Relaxed structures: Fm-3m Pt(100) on Cmcm YGe3(010)

2 cells of Pt(100) on 1 of YGe3(010), with [010] along [001]; the film is strained by +1.6% and −1.2% in the plane and −0.1% along its normal. The learned potential PET-MAD placed the film on the substrate, for up to three pairs of terminations. DFT then relaxed up to 6 Å on each side of the interface, with the rest of the substrate held and the rest of the film rigid, and the same atoms of each slab alone.

The interface (Ge12Pt12Y4), relaxed in r2SCAN+rVV10:
28
Lattice="3.8862 0 0 0 3.9983 0 0 0 44.8" pbc="T T F"
Ge 2.942 0.005 7.306
Ge 0.972 1.987 7.285
Y 2.914 1.996 9.752
Ge 0.971 3.995 10.627
Ge 2.915 0 12.237
Y 0.972 1.999 13.201
Ge 0.972 0 15.443
Ge 2.915 1.999 15.488
Ge 0.972 0 17.912
Ge 2.915 1.999 17.957
Y 2.915 0 20.199
Ge 0.972 1.999 21.163
Ge 2.914 2.003 22.747
Y 0.971 0.004 23.721
Ge 2.913 0.011 26.078
Ge 0.969 2.01 26.068
Pt 2.912 2.012 27.687
Pt 0.969 0.013 27.801
Pt 2.912 0.016 29.788
Pt 0.968 2.015 29.785
Pt 0.968 0.017 31.746
Pt 2.911 2.016 31.762
Pt 2.912 0.017 33.681
Pt 0.968 2.016 33.681
Pt 0.97 0.015 35.639
Pt 2.913 2.014 35.639
Pt 2.913 0.015 37.547
Pt 0.97 2.014 37.547

The strained slab of Fm-3m Pt(100) alone (Pt12), relaxed in r2SCAN+rVV10:
12
Lattice="3.8862 0 0 0 3.9983 0 0 0 23.04" pbc="T T F"
Pt 0.966 0.029 6.723
Pt 2.909 2.028 6.723
Pt 2.909 0.029 8.612
Pt 0.966 2.028 8.612
Pt 0.965 0.029 10.548
Pt 2.908 2.028 10.548
Pt 2.908 0.029 12.496
Pt 0.965 2.028 12.496
Pt 0.966 0.027 14.453
Pt 2.909 2.026 14.453
Pt 2.91 0.027 16.362
Pt 0.967 2.026 16.362

The interface (Ge12Pt12Y4), relaxed in r2SCAN+rVV10:
28
Lattice="3.8862 0 0 0 3.9983 0 0 0 43.2" pbc="T T F"
Y 2.913 0.003 6.701
Ge 0.97 2 7.218
Ge 2.916 1.999 8.934
Y 0.972 3.997 9.919
Ge 0.972 1.999 12.136
Ge 2.915 0 12.182
Ge 0.972 1.999 14.605
Ge 2.915 0 14.65
Y 2.915 1.999 16.893
Ge 0.972 0 17.856
Ge 2.915 0 19.453
Y 0.972 1.999 20.416
Ge 2.916 1.724 22.64
Ge 0.973 3.949 22.641
Ge 2.916 1.947 25.061
Ge 0.973 3.92 25.067
Pt 0.973 1.927 26.625
Pt 2.916 3.936 26.623
Pt 2.915 1.929 28.7
Pt 0.972 3.927 28.7
Pt 0.972 1.927 30.676
Pt 2.915 3.925 30.677
Pt 2.915 1.925 32.595
Pt 0.972 3.924 32.595
Pt 0.974 1.923 34.553
Pt 2.917 3.922 34.553
Pt 2.917 1.923 36.461
Pt 0.974 3.922 36.461

The interface (Ge12Pt12Y4), relaxed in r2SCAN+rVV10:
28
Lattice="3.8862 0 0 0 3.9983 0 0 0 44.8" pbc="T T F"
Ge 2.916 0 7.013
Ge 0.968 1.999 6.983
Ge 0.975 2.006 9.47
Ge 2.905 3.996 9.516
Y 2.915 1.999 11.779
Ge 0.972 0 12.742
Ge 2.915 0 14.339
Y 0.972 1.999 15.303
Ge 0.972 0 17.545
Ge 2.915 1.999 17.59
Ge 0.972 0 20.014
Ge 2.915 1.999 20.059
Y 2.916 0.002 22.303
Ge 0.973 2.001 23.266
Ge 2.917 2.003 24.852
Y 0.974 0.004 25.933
Pt 0.977 2.01 28.047
Pt 2.92 0.013 28.096
Pt 2.92 2.011 30.036
Pt 0.977 0.011 30.066
Pt 2.92 0.012 31.991
Pt 0.977 2.011 31.992
Pt 0.977 0.011 33.92
Pt 2.92 2.011 33.92
Pt 2.922 0.01 35.877
Pt 0.979 2.009 35.877
Pt 0.979 0.01 37.786
Pt 2.922 2.009 37.786
